Relaxed structures from a DFT study of a (100) superlattice of rutile TiO2 and ZrO2; 3 and 1 cation planes in turn, stress-free

They can include metastable forms, forms that only their symmetry keeps from distorting, and reference structures, such as a clean host or a free molecule. Many lattices were held, and may come from another functional. Learned potentials proposed many of the starting structures, and made any amorphous part.

A crystal, started in the rutile structure (32 O, 12 Ti and 4 Zr atoms), loosely relaxed in PBEsol with the lattice free:
48
Lattice="-0.0198 4.6554 6.0908 -0.0108 4.6435 -6.0816 -9.3167 0.0306 0.007" pbc="T T T"
Ti -9.225 4.666 -5.931
O -3.841 3.782 -4.553
O -0.804 5.511 -4.55
O -8.336 3.748 -4.549
O -5.629 5.581 -4.542
Ti -4.737 4.658 -3.178
O -6.082 3.24 -3.029
O -1.339 3.296 -3.033
O -3.31 6.002 -3.025
O -7.884 6.092 -3.025
Ti -9.227 4.669 -2.888
Ti -6.976 2.342 -1.642
Ti -6.991 6.991 -1.637
Zr -2.316 2.323 -1.51
O -8.338 3.751 -1.506
O -3.843 3.785 -1.51
O -0.806 5.514 -1.507
O -5.631 5.584 -1.498
Zr -2.331 6.973 -1.506
Ti -4.739 4.661 -0.135
O -7.871 1.445 0.013
O -3.297 1.356 0.013
O -6.084 3.243 0.014
O -1.341 3.299 0.01
O -3.312 6.005 0.018
O -7.886 6.095 0.018
O -6.099 7.892 0.019
O -1.356 7.948 0.015
Ti -9.229 4.672 0.155
Ti -6.978 2.345 1.401
Ti -6.993 6.994 1.406
Zr -2.318 2.326 1.533
O -8.341 3.754 1.538
O -3.845 3.788 1.533
O -0.808 5.517 1.536
O -5.634 5.587 1.545
Zr -2.334 6.976 1.537
Ti -4.741 4.664 2.908
O -6.086 3.246 3.057
O -1.343 3.302 3.054
O -3.315 6.008 3.061
O -7.888 6.097 3.061
Ti -9.231 4.675 3.198
O -8.343 3.757 4.581
O -3.848 3.791 4.576
O -0.811 5.52 4.579
O -5.636 5.59 4.588
Ti -4.743 4.667 5.951

A crystal, started in the rutile structure (Ti3ZrO8), relaxed in PBEsol with the lattice free:
{"group": "P2", "cell": {"a": 4.65, "b": 3.048, "c": 9.316, "beta": 90.4}, "sites": [["O", "2e", 0.1867, 0.4749, 0.663], ["O", "2e", 0.199, 0.4707, 0.1455], ["O", "2e", 0.2908, 0.9742, 0.3946], ["O", "2e", 0.3052, 0.9731, 0.9036], ["Ti", "1c", 0.5, 0.5243, 0], ["Ti", "2e", 0.0009, 0.0258, 0.2411], ["Zr", "1d", 0.5, 0.4765, 0.5]]}

A crystal, started in the rutile structure (Ti3ZrO8), relaxed in r2SCAN+rVV10 with the lattice free:
{"group": "P2", "cell": {"a": 4.643, "b": 3.052, "c": 9.307, "beta": 90.37}, "sites": [["O", "2e", 0.1868, 0.4767, 0.6637], ["O", "2e", 0.1981, 0.4744, 0.1455], ["O", "2e", 0.29, 0.9763, 0.3944], ["O", "2e", 0.306, 0.9762, 0.904], ["Ti", "1c", 0.5, 0.5153, 0], ["Ti", "2e", 0.0004, 0.0188, 0.2406], ["Zr", "1d", 0.5, 0.4779, 0.5]]}

A crystal, started in the rutile structure (Ti3ZrO8), relaxed in LDA with the lattice free:
{"group": "P2", "cell": {"a": 4.608, "b": 3.016, "c": 9.238, "beta": 90.26}, "sites": [["O", "2e", 0.1877, 0.4795, 0.664], ["O", "2e", 0.1973, 0.4765, 0.1453], ["O", "2e", 0.2886, 0.9774, 0.3943], ["O", "2e", 0.3067, 0.9784, 0.9039], ["Ti", "1c", 0.5, 0.5107, 0], ["Ti", "2e", 0.0006, 0.0126, 0.7595], ["Zr", "1d", 0.5, 0.4785, 0.5]]}
